Relaxed point defects in NiSi (Pmmn)

Each is one defect in a periodic cell, named by the atoms that it adds and removes. Nearby atoms may have rearranged, and its site needn't be the most stable one. Unless it was free, the lattice is the bulk crystal's, which may come from another functional.

Ge in place of one Ni atom (GeNi31Si32), relaxed in r2SCAN:
64
Lattice="0 0 -9.3382 5.926 -6.5439 4.6691 -5.926 -6.5439 -4.6691" pbc="T T T"
Ge -5.185 -5.726 -13.332
Si -2.212 -5.726 -10.952
Si -2.192 -9.03 -10.931
Si -5.185 -5.726 -10.901
Si -2.192 -2.422 -10.931
Ni -3.709 -7.347 -10.087
Ni -3.709 -4.104 -10.087
Ni -2.28 -8.954 -8.619
Ni 0.741 -8.997 -8.591
Ni -5.185 -5.726 -8.638
Ni -2.221 -5.726 -8.609
Ni 0.741 -5.726 -8.607
Ni 0.741 -2.455 -8.591
Si -0.892 -10.509 -7.701
Si -0.739 -7.361 -7.737
Si -3.702 -7.348 -7.73
Si -3.702 -4.104 -7.73
Si -0.739 -4.09 -7.737
Si -5.185 -5.726 -6.409
Si -2.252 -8.966 -6.262
Si 0.741 -9.006 -6.282
Si -2.216 -5.726 -6.265
Si 0.741 -5.726 -6.281
Si 3.697 -5.726 -6.265
Si -2.252 -2.486 -6.262
Si 0.741 -2.446 -6.282
Ni -0.735 -10.648 -5.418
Ni -0.721 -7.366 -5.406
Ni 2.202 -7.366 -5.406
Ni -3.746 -7.332 -5.373
Ni -0.721 -4.086 -5.406
Ni 2.202 -4.086 -5.406
Ni -2.164 -9.041 -3.95
Ni 0.741 -9.026 -3.935
Ni 3.646 -9.041 -3.95
Ni -2.18 -5.726 -3.934
Ni 0.741 -5.726 -3.941
Ni 3.661 -5.726 -3.934
Ni -2.164 -2.411 -3.95
Ni 0.741 -2.426 -3.935
Si -0.743 -10.648 -3.061
Si -0.716 -7.367 -3.065
Si 2.198 -7.367 -3.065
Si -0.716 -4.085 -3.065
Si 2.198 -4.085 -3.065
Si -3.552 -7.487 -3.032
Si 5.034 -7.487 -3.032
Si -3.552 -3.965 -3.032
Si 0.741 -8.994 -1.597
Si 0.741 -5.726 -1.601
Si 3.694 -5.726 -1.613
Si 0.741 -2.458 -1.597
Ni -0.699 -10.664 -0.704
Ni 2.18 -10.664 -0.704
Ni -0.733 -7.364 -0.732
Ni 2.214 -7.364 -0.732
Ni 5.191 -7.347 -0.749
Ni -0.733 -4.088 -0.732
Ni 2.214 -4.088 -0.732
Ni -0.699 -0.788 -0.704
Ni 3.702 -5.726 0.729
Si 2.22 -7.361 1.602
Si 5.183 -7.348 1.608
Si 2.22 -4.09 1.602

Ge in place of one Si atom (GeNi32Si31), relaxed in r2SCAN:
64
Lattice="0 0 -9.3382 5.926 -6.5439 4.6691 -5.926 -6.5439 -4.6691" pbc="T T T"
Ni -5.185 -5.726 -13.299
Si -2.211 -9.01 -10.947
Ge -5.185 -5.726 -10.925
Si -2.196 -5.726 -10.944
Si -2.211 -2.442 -10.947
Ni -3.649 -7.391 -10.061
Ni -3.649 -4.06 -10.061
Ni -2.222 -9 -8.606
Ni 0.741 -9.011 -8.607
Ni -5.185 -5.726 -8.575
Ni -2.206 -5.726 -8.606
Ni 0.741 -5.726 -8.607
Ni -2.222 -2.452 -8.606
Ni 0.741 -2.44 -8.607
Si -0.766 -10.623 -7.739
Si -3.697 -7.357 -7.733
Si -0.732 -7.367 -7.733
Si -3.697 -4.094 -7.733
Si -0.732 -4.085 -7.733
Si -2.233 -8.986 -6.278
Si 0.741 -9.015 -6.273
Si -5.185 -5.726 -6.269
Si -2.21 -5.726 -6.275
Si 0.741 -5.726 -6.274
Si 3.691 -5.726 -6.275
Si -2.233 -2.466 -6.278
Si 0.741 -2.436 -6.273
Ni -0.795 -10.604 -5.392
Ni -3.697 -7.357 -5.402
Ni -0.734 -7.367 -5.402
Ni 2.216 -7.367 -5.402
Ni -3.697 -4.095 -5.402
Ni -0.734 -4.085 -5.402
Ni 2.216 -4.085 -5.402
Ni -2.223 -8.996 -3.937
Ni 0.741 -9.008 -3.94
Ni -2.212 -5.726 -3.938
Ni 0.741 -5.726 -3.939
Ni 3.693 -5.726 -3.938
Ni -2.223 -2.456 -3.937
Ni 0.741 -2.444 -3.94
Si -0.748 -10.638 -3.064
Si -3.678 -7.373 -3.07
Si -0.731 -7.367 -3.066
Si 2.213 -7.367 -3.066
Si 5.16 -7.373 -3.07
Si -3.678 -4.079 -3.07
Si -0.731 -4.085 -3.066
Si 2.213 -4.085 -3.066
Si 0.741 -9.008 -1.606
Si 0.741 -5.726 -1.605
Si 3.678 -5.726 -1.606
Si 0.741 -2.444 -1.606
Ni -0.747 -10.639 -0.733
Ni -0.733 -7.369 -0.732
Ni 2.215 -7.369 -0.732
Ni 5.131 -7.391 -0.723
Ni -0.733 -4.083 -0.732
Ni 2.215 -4.083 -0.732
Ni 3.687 -5.726 0.733
Si 2.214 -7.367 1.605
Si 5.179 -7.357 1.605
Si 2.214 -4.085 1.605
Ni 5.179 -7.357 3.936
